Relaxed point defects in Ti3Pt7 (C2/m)

Each is one defect in a periodic cell, named by the atoms that it adds and removes. Nearby atoms may have rearranged, and its site needn't be the most stable one. Unless it was free, the lattice is the bulk crystal's, which may come from another functional.

One interstitial P atom (PPt56Ti24, net moment 2 μB), relaxed in r2SCAN with the lattice free:
81
Lattice="1.1409 -7.8947 -5.4537 -1.1409 -7.8948 5.4537 -14.3031 0 -0.0425" pbc="T T T"
Pt -10.42 -7.896 -4.902
Pt -7.583 -7.88 -4.378
Pt -12.226 -5.922 -4.124
Pt -12.064 -9.865 -3.856
Pt -4.853 -7.892 -3.733
Ti -2.091 -7.883 -3.45
Ti -9.18 -5.922 -3.507
Ti -9.194 -9.87 -3.44
Pt 0.523 -7.888 -2.765
Pt -6.545 -9.868 -2.72
Pt -6.578 -5.922 -2.698
Ti -10.939 -8.217 -2.165
P -11.096 -5.922 -2.161
Ti -10.939 -3.628 -2.165
Ti -11.089 -11.816 -2.114
Ti -3.949 -5.922 -2.051
Ti -3.931 -9.865 -2.05
Pt -1.17 -9.855 -1.753
Pt -1.255 -5.922 -1.777
Pt -8.269 -11.857 -1.7
Pt -8.254 -7.931 -1.69
Pt -8.254 -3.914 -1.69
Pt -12.677 -13.817 -1.213
Pt -5.533 -11.838 -1.068
Pt -12.739 -9.872 -1.145
Pt -5.532 -7.897 -1.061
Pt -5.532 -3.947 -1.061
Pt -12.739 -1.972 -1.145
Pt -12.976 -5.922 -0.972
Pt -9.909 -13.817 -0.703
Pt -2.743 -11.839 -0.713
Pt -2.753 -7.908 -0.665
Pt -2.753 -3.937 -0.665
Pt -9.841 -9.919 -0.62
Pt -9.841 -1.925 -0.62
Pt -9.696 -5.922 -0.39
Ti -0.024 -11.825 -0.059
Ti -7.17 -13.817 -0.003
Ti -7.133 -9.876 0.004
Ti -0.026 -7.938 -0.027
Ti -7.067 -5.922 0.028
Ti -0.026 -3.906 -0.027
Ti -7.133 -1.969 0.004
Pt -4.451 -13.817 0.63
Pt -11.561 -11.843 0.552
Pt -11.519 -7.919 0.634
Pt -11.519 -3.926 0.634
Pt -4.41 -9.874 0.659
Pt -4.38 -5.922 0.659
Pt -4.41 -1.971 0.659
Pt -1.713 -13.817 1.015
Pt -1.625 -9.89 1.034
Pt -1.585 -5.922 1.026
Pt -1.625 -1.955 1.034
Pt -8.724 -11.859 1.075
Pt -8.694 -7.938 1.085
Pt -8.694 -3.906 1.085
Pt -13.205 -9.874 1.597
Pt -5.993 -11.847 1.72
Pt -5.973 -7.887 1.715
Pt -13.105 -5.922 1.696
Pt -5.973 -3.957 1.715
Ti -3.232 -11.857 2.003
Ti -10.335 -9.869 2.014
Ti -3.209 -7.895 2.015
Ti -3.209 -3.95 2.015
Ti -10.366 -5.922 2.068
Pt -0.618 -11.851 2.688
Pt -7.686 -9.871 2.734
Pt -0.586 -7.901 2.677
Pt -7.693 -5.922 2.739
Pt -0.586 -3.944 2.678
Ti -12.23 -7.923 3.34
Ti -5.072 -9.874 3.404
Ti -5.072 -5.922 3.409
Pt -2.311 -9.884 3.7
Pt -2.288 -5.922 3.695
Pt -9.41 -7.882 3.754
Pt -6.674 -7.901 4.386
Pt -3.884 -7.9 4.741
Ti -1.165 -7.914 5.394
